Relaxed surfaces of Ag3As (Pmmn)

Miller indices refer to the conventional cell with roughly a = 4.8 Å, b = 5.9 Å, c = 5.1 Å. A slab's termination, or an adsorbate's site, needn't be the most stable one. Unless it was free, the lattice is the bulk crystal's, which may come from another functional.

A (001) slab (12 Ag and 4 As atoms), relaxed in RPBE:
16
Lattice="4.8336 0 0 0 5.9284 0 0 0 23.364" pbc="T T F"
Ag 1.208 4.446 7.314
As 1.208 1.482 7.365
Ag 3.625 0.047 8.154
Ag 3.625 2.918 8.154
Ag 1.208 0.032 9.836
Ag 1.208 2.933 9.836
As 3.625 4.446 10.714
Ag 3.625 1.482 10.932
Ag 1.208 4.446 12.432
As 1.208 1.482 12.65
Ag 3.625 2.996 13.528
Ag 3.625 5.897 13.528
Ag 1.208 3.011 15.21
Ag 1.208 5.882 15.21
Ag 3.625 1.482 16.05
As 3.625 4.446 15.999

A (001) slab with S added as an adsorbate (24 Ag, 8 As and 1 S atoms), relaxed in RPBE with the first 16 atoms held:
33
Lattice="4.8336 5.9284 0 -4.8336 5.9284 0 0 0 23.364" pbc="T T F"
As 1.208 1.482 6.115
Ag -3.625 4.446 6.064
Ag 1.208 4.446 6.064
As 1.208 7.411 6.115
Ag -1.208 2.918 6.904
Ag -1.208 5.975 6.904
Ag 3.625 5.975 6.904
Ag -1.208 8.846 6.904
Ag 1.208 2.933 8.586
Ag -3.625 5.96 8.586
Ag 1.208 5.96 8.586
Ag 1.208 8.861 8.586
As -1.208 4.446 9.464
As 3.625 4.446 9.464
Ag -1.208 1.482 9.682
Ag -1.208 7.411 9.682
Ag -3.651 4.622 11.199
Ag 1.234 4.622 11.199
As 1.285 1.651 11.56
As 1.132 7.58 11.56
Ag -1.208 3.074 12.008
Ag 3.625 6.035 12.319
Ag -1.208 6.02 12.37
Ag -1.208 9.037 12.357
Ag 1.171 3.271 13.938
Ag 1.246 9.199 13.938
Ag -3.602 6.174 14.066
Ag 1.185 6.174 14.066
As -1.208 4.379 14.668
As 3.625 4.795 14.792
Ag -1.208 1.663 14.93
Ag -1.208 8.106 15.229
S -1.208 5.952 16.331

A (001) slab with S added as an adsorbate (24 Ag, 8 As and 1 S atoms), relaxed in RPBE with the first 16 atoms held:
33
Lattice="4.8336 5.9284 0 -4.8336 5.9284 0 0 0 23.364" pbc="T T F"
As 1.208 1.482 6.115
Ag -3.625 4.446 6.064
Ag 1.208 4.446 6.064
As 1.208 7.411 6.115
Ag -1.208 2.918 6.904
Ag -1.208 5.975 6.904
Ag 3.625 5.975 6.904
Ag -1.208 8.846 6.904
Ag 1.208 2.933 8.586
Ag -3.625 5.96 8.586
Ag 1.208 5.96 8.586
Ag 1.208 8.861 8.586
As -1.208 4.446 9.464
As 3.625 4.446 9.464
Ag -1.208 1.482 9.682
Ag -1.208 7.411 9.682
As 1.208 1.482 11.268
Ag 1.208 4.437 11.265
Ag -3.625 4.455 11.265
As 1.208 7.411 11.3
Ag -1.24 2.972 12.267
Ag -1.176 5.921 12.267
Ag 3.593 5.921 12.267
Ag -1.176 8.9 12.267
Ag 1.208 3.121 13.934
Ag -3.625 5.771 13.934
Ag 1.208 5.967 14.101
Ag 1.208 8.854 14.101
As -1.208 4.446 14.596
As 3.625 4.446 14.596
Ag -1.167 1.482 14.932
Ag -1.25 7.411 14.932
S 1.208 1.482 15.904

A (001) slab with S added as an adsorbate (24 Ag, 8 As and 1 S atoms), relaxed in RPBE with the first 16 atoms held:
33
Lattice="4.8336 5.9284 0 -4.8336 5.9284 0 0 0 23.364" pbc="T T F"
As 1.208 1.482 6.115
Ag -3.625 4.446 6.064
Ag 1.208 4.446 6.064
As 1.208 7.411 6.115
Ag -1.208 2.918 6.904
Ag -1.208 5.975 6.904
Ag 3.625 5.975 6.904
Ag -1.208 8.846 6.904
Ag 1.208 2.933 8.586
Ag -3.625 5.96 8.586
Ag 1.208 5.96 8.586
Ag 1.208 8.861 8.586
As -1.208 4.446 9.464
As 3.625 4.446 9.464
Ag -1.208 1.482 9.682
Ag -1.208 7.411 9.682
Ag -3.794 4.671 11.148
Ag 1.281 4.639 11.161
As 1.072 1.81 11.516
As 1.384 7.762 11.478
Ag -1.168 8.775 12.138
Ag -1.272 3.401 12.383
Ag 3.587 6.187 12.466
Ag -2.369 6.171 13.146
Ag 0.582 6.276 13.501
Ag 1.217 3.338 13.906
Ag 1.071 9.536 13.962
As 3.48 4.628 14.66
Ag -1.247 7.942 15.197
As -1.056 5.096 15.26
Ag -1.26 2.49 15.355
Ag -3.427 5.928 15.889
S 3.831 6.182 16.385

A (001) slab (24 Ag and 8 As atoms), relaxed in RPBE with the first 16 atoms held:
32
Lattice="4.8336 5.9284 0 -4.8336 5.9284 0 0 0 23.364" pbc="T T F"
As 1.208 1.482 6.115
Ag -3.625 4.446 6.064
Ag 1.208 4.446 6.064
As 1.208 7.411 6.115
Ag -1.208 2.918 6.904
Ag -1.208 5.975 6.904
Ag 3.625 5.975 6.904
Ag -1.208 8.846 6.904
Ag 1.208 2.933 8.586
Ag -3.625 5.96 8.586
Ag 1.208 5.96 8.586
Ag 1.208 8.861 8.586
As -1.208 4.446 9.464
As 3.625 4.446 9.464
Ag -1.208 1.482 9.682
Ag -1.208 7.411 9.682
Ag -3.622 4.474 11.188
Ag 1.212 4.475 11.187
As 1.209 1.507 11.401
As 1.209 7.437 11.417
Ag -1.199 3.028 12.268
Ag -1.21 5.926 12.286
Ag 3.634 5.926 12.285
Ag -1.212 8.956 12.268
Ag 1.212 3.037 13.978
Ag -3.622 5.912 14.003
Ag 1.212 5.91 13.975
Ag 1.211 8.966 13.956
Ag -1.204 1.517 14.799
As -1.21 4.473 14.751
As 3.627 4.474 14.752
Ag -1.207 7.445 14.8
